Relaxed crystal structures

K2VBr4F2 (I4/mmm), relaxed in r2SCAN+U:
{"group": "I4/mmm", "cell": {"a": 7.48, "c": 8.746}, "sites": [["K", "4d", 0, 0.5, 0.25], ["V", "2a", 0, 0, 0], ["Br", "8h", 0.2396, 0.2396, 0], ["F", "4e", 0, 0, 0.2013]]}

VOBrF (P4mm), relaxed in r2SCAN+U:
{"group": "P4mm", "cell": {"a": 9.053, "c": 3.767}, "sites": [["V", "4e", 0.2997, 0, 0], ["O", "4e", 0.2999, 0, 0.4286], ["F", "4d", 0.1494, 0.1494, 0.916], ["Br", "4f", 0.1938, 0.5, 0.9259]]}

VBrCl (I41md), relaxed in r2SCAN+U:
{"group": "I4_1md", "cell": {"a": 7.465, "c": 10.568}, "sites": [["V", "8b", 0, 0.2453, 0], ["Cl", "8b", 0, 0.2682, 0.239], ["Br", "8b", 0, 0.2467, 0.7502]]}

VIBr (I41md), relaxed in r2SCAN+U:
{"group": "I4_1md", "cell": {"a": 8.023, "c": 11.283}, "sites": [["V", "8b", 0, 0.2418, 0], ["Br", "8b", 0, 0.268, 0.2398], ["I", "8b", 0, 0.2453, 0.748]]}

VBr2 (Pnnm), relaxed in r2SCAN+U:
{"group": "Pnnm", "cell": {"a": 6.4, "b": 6.066, "c": 3.948}, "sites": [["V", "2a", 0, 0, 0], ["Br", "4g", 0.3361, 0.2656, 0]]}
